Relaxed crystal structures

SnGe3S4 (R3), relaxed in r2SCANh:
{"group": "R3", "cell": {"a": 8.238, "c": 9.912}, "sites": [["Sn", "3a", 0, 0, 0.021], ["Ge", "9b", 0.1603, 0.8138, 0.352], ["S", "3a", 0, 0, 0.606], ["S", "9b", 0.2892, 0.23, 0.1682]]}

SnGe3S4 (R3), relaxed in HSEsol:
{"group": "R3", "cell": {"a": 8.085, "c": 9.711}, "sites": [["Sn", "3a", 0, 0, 0.021], ["Ge", "9b", 0.162, 0.8175, 0.358], ["S", "3a", 0, 0, 0.6047], ["S", "9b", 0.2919, 0.225, 0.175]]}

SrSn3S4 (R3), relaxed in r2SCANh:
{"group": "R3", "cell": {"a": 8.346, "c": 10.943}, "sites": [["Sr", "3a", 0, 0, 0.01], ["Sn", "9b", 0.1611, 0.8292, 0.3463], ["S", "3a", 0, 0, 0.5966], ["S", "9b", 0.3342, 0.2417, 0.1749]]}

CaSn3S4 (R3), relaxed in r2SCANh:
{"group": "R3", "cell": {"a": 8.178, "c": 10.586}, "sites": [["Ca", "3a", 0, 0, 0.01], ["Sn", "9b", 0.1594, 0.8263, 0.346], ["S", "3a", 0, 0, 0.5731], ["S", "9b", 0.3343, 0.2167, 0.1747]]}

SnS (P213), no spin, relaxed in r2SCANh:
{"group": "P2_13", "cell": {"a": 11.815}, "sites": [["Sn", "4a", -0.0149, -0.0149, -0.0149], ["Sn", "4a", 0.5308, 0.5308, 0.5308], ["Sn", "12b", 0.232, 0.2388, -0.0143], ["Sn", "12b", 0.2334, 0.2621, 0.4839], ["S", "4a", 0.2015, 0.2015, 0.2015], ["S", "4a", 0.7964, 0.7964, 0.7964], ["S", "12b", 0.2003, 0.9479, 1.0171], ["S", "12b", 0.6915, 0.0458, 0.9798]]}

Sn3GeS4 (R3), relaxed in r2SCANh:
{"group": "R3", "cell": {"a": 16.562, "c": 20.421}, "sites": [["Ge", "3a", 0, 0, 0.26], ["Ge", "3a", 0, 0, 0.7305], ["Ge", "9b", 0.1542, 0.0709, 0.1028], ["Ge", "9b", 0.8382, 0.8877, 0.4218], ["Sn", "9b", 0.9861, 0.4675, 0.2388], ["Sn", "9b", 0.6807, 0.8711, 0.0885], ["Sn", "9b", 0.994, 0.7243, 0.237], ["Sn", "9b", 0.4798, 0.7631, 0.246], ["Sn", "9b", 0.3597, 0.4278, 0.4026], ["Sn", "9b", 0.5189, 0.2599, 0.2288], ["Sn", "9b", 0.6679, 0.6157, 0.0805], ["Sn", "9b", 0.9786, 0.234, 0.2673], ["S", "3a", 0, 0, 0.0546], ["S", "3a", 0, 0, 0.4558], ["S", "9b", 0.137, 0.7673, 0.3123], ["S", "9b", 0.8578, 0.2151, 0.1765], ["S", "9b", 0.0328, 0.1375, 0.1959], ["S", "9b", 0.0993, 0.6105, 0.1654], ["S", "9b", 0.4237, 0.8953, 0.3354], ["S", "9b", 0.4449, 0.3489, 0.285], ["S", "9b", 0.9165, 0.776, 0.3269], ["S", "9b", 0.2093, 0.9827, 0.0419], ["S", "9b", 0.6282, 0.1937, 0.1264], ["S", "9b", 0.2381, 0.0541, 0.493]]}

Sn3GeS4 (R3), relaxed in r2SCANh:
{"group": "R3", "cell": {"a": 8.686, "c": 9.817}, "sites": [["Ge", "3a", 0, 0, 0.03], ["Sn", "9b", 0.1449, 0.3152, 0.3621], ["S", "3a", 0, 0, 0.482], ["S", "9b", 0.2649, 0.0727, 0.1575]]}

Sn3GeS4 (R3), relaxed in r2SCANh:
{"group": "R3", "cell": {"a": 16.469, "c": 20.129}, "sites": [["Ge", "3a", 0, 0, 0.994], ["Ge", "3a", 0, 0, 0.53], ["Ge", "9b", 0.3935, 0.3231, 0.3319], ["Ge", "9b", 0.1699, 0.845, 0.3415], ["Sn", "9b", 0.2696, 0.0128, 0.9973], ["Sn", "9b", 0.8106, 0.122, 0.1573], ["Sn", "9b", 0.0824, 0.1671, 0.1543], ["Sn", "9b", 0.0982, 0.6894, 0.174], ["Sn", "9b", 0.4285, 0.8232, 0.3425], ["Sn", "9b", 0.9057, 0.8431, 0.3308], ["Sn", "9b", 0.5795, 0.1629, 0.187], ["Sn", "9b", 0.2401, 0.9788, 0.5012], ["S", "3a", 0, 0, 0.2072], ["S", "3a", 0, 0, 0.8015], ["S", "9b", 0.0292, 0.5662, 0.2705], ["S", "9b", 0.6372, 0.7711, 0.0727], ["S", "9b", 0.1403, 0.0388, 0.0568], ["S", "9b", 0.0124, 0.7695, 0.2959], ["S", "9b", 0.5614, 0.7625, 0.2532], ["S", "9b", 0.2829, 0.4238, 0.4147], ["S", "9b", 0.4493, 0.2625, 0.2453], ["S", "9b", 0.7275, 0.5998, 0.0842], ["S", "9b", 0.8566, 0.9397, 0.466], ["S", "9b", 0.9688, 0.2024, 0.2245]]}

Sn3GeS4 (R3), relaxed in r2SCANh:
{"group": "R3", "cell": {"a": 8.355, "c": 10.535}, "sites": [["Sn", "9b", 0.0044, 0.499, 0], ["Ge", "3a", 0, 0, 0.0182], ["S", "3a", 0, 0, 0.5821], ["S", "9b", 0.1213, 0.3953, 0.8027]]}

SnS (Pnma), no spin, relaxed in r2SCANh:
{"group": "Pnma", "cell": {"a": 5.967, "b": 5.83, "c": 5.918}, "sites": [["Sn", "4c", 0.2409, 0.25, 0.0121], ["S", "4c", 0.3027, 0.25, 0.4606]]}

Sn3GeS4 (R3), relaxed in HSEsol:
{"group": "R3", "cell": {"a": 16.081, "c": 19.61}, "sites": [["Ge", "3a", 0, 0, 0.994], ["Ge", "3a", 0, 0, 0.5338], ["Ge", "9b", 0.3898, 0.3209, 0.341], ["Ge", "9b", 0.1731, 0.8501, 0.3474], ["Sn", "9b", 0.2703, 0.0118, 0.9973], ["Sn", "9b", 0.812, 0.1248, 0.1621], ["Sn", "9b", 0.0874, 0.1689, 0.1547], ["Sn", "9b", 0.096, 0.6935, 0.1779], ["Sn", "9b", 0.4273, 0.8179, 0.3456], ["Sn", "9b", 0.9063, 0.8488, 0.3364], ["Sn", "9b", 0.5759, 0.1619, 0.1933], ["Sn", "9b", 0.2435, 0.9764, 0.5056], ["S", "3a", 0, 0, 0.2121], ["S", "3a", 0, 0, 0.8032], ["S", "9b", 0.0274, 0.5648, 0.2754], ["S", "9b", 0.6382, 0.7739, 0.0773], ["S", "9b", 0.1432, 0.0441, 0.0591], ["S", "9b", 0.014, 0.7741, 0.298], ["S", "9b", 0.558, 0.7581, 0.2595], ["S", "9b", 0.2826, 0.42, 0.4216], ["S", "9b", 0.45, 0.2591, 0.2544], ["S", "9b", 0.7213, 0.5938, 0.0888], ["S", "9b", 0.8551, 0.9419, 0.4677], ["S", "9b", 0.9751, 0.2082, 0.2284]]}
